Relaxed point defects in Ag2SiTe3 (Cmc21)

Each is one defect in a periodic cell, named by the atoms that it adds and removes. Nearby atoms may have rearranged, and its site needn't be the most stable one. Unless it was free, the lattice is the bulk crystal's, which may come from another functional.

One Ag vacancy (Ag23Si12Te36), relaxed in r2SCAN+rVV10:
71
Lattice="13.0866 0 0 -19.6299 -11.4537 0 0 0 -14.3574" pbc="T T T"
Ag -4.428 -2.585 -14.328
Te -4.548 -9.961 -11.981
Te -13.066 -10.302 -11.915
Te -6.609 -6.453 -11.925
Te 0.065 -2.674 -11.933
Te -8.624 -10.045 -11.647
Te -2.072 -6.299 -11.646
Te 2.075 -6.249 -11.61
Te 4.453 -2.371 -11.645
Te 8.652 -2.432 -11.585
Si -6.526 -8.862 -11.01
Si -0.021 -5.065 -10.988
Si 6.559 -1.238 -10.979
Ag -15.309 -9 -10.832
Ag -4.446 -5.103 -10.802
Ag -2.023 -1.225 -10.789
Ag 2.119 -0.999 -10.841
Ag -10.982 -8.879 -10.737
Ag 4.409 -4.978 -10.747
Te -6.541 -8.791 -8.356
Te -0.033 -4.98 -8.339
Te 6.548 -1.168 -8.33
Te -15.181 -9.065 -8.078
Te 2.078 -1.405 -8.101
Te -10.999 -9.05 -7.998
Te -8.622 -5.205 -8.009
Te -4.454 -5.232 -8.045
Te -2.077 -1.391 -8.037
Si -13.096 -10.231 -7.377
Si -6.539 -6.41 -7.378
Si 0.004 -2.583 -7.391
Ag -17.556 -10.248 -7.182
Ag -2.1 -6.459 -7.156
Ag 2.068 -6.401 -7.186
Ag -4.444 -2.606 -7.175
Ag -8.598 -10.227 -7.132
Ag 4.436 -2.561 -7.143
Te -13.143 -10.286 -4.729
Te -6.529 -6.464 -4.735
Te 0.047 -2.649 -4.74
Te -4.474 -10.028 -4.453
Te -8.631 -10.027 -4.4
Te -2.075 -6.26 -4.419
Te 2.086 -6.237 -4.441
Te 4.43 -2.38 -4.404
Te 8.631 -2.403 -4.437
Si 0.005 -5.049 -3.785
Si 6.541 -1.227 -3.77
Si -6.545 -8.844 -3.726
Ag -11.047 -8.865 -3.571
Ag 4.461 -5.027 -3.593
Ag -2.056 -1.223 -3.572
Ag -4.438 -5.03 -3.547
Ag -2.123 -8.862 -3.428
Ag 2.074 -1.166 -3.439
Te -0.041 -4.994 -1.153
Te -6.254 -8.821 -1.123
Te 6.552 -1.188 -1.136
Te -8.634 -5.233 -0.853
Te -10.959 -9.069 -0.836
Te -4.446 -5.218 -0.809
Te -2.071 -1.381 -0.83
Te -15.29 -9.268 -0.727
Te 2.004 -1.191 -0.709
Si -13.075 -10.228 -0.213
Si -6.542 -6.431 -0.211
Si 0.028 -2.577 -0.221
Ag -8.445 -10.15 -0.052
Ag -2.106 -6.596 -0.058
Ag 4.33 -2.562 -0.066
Ag 2.061 -6.426 0
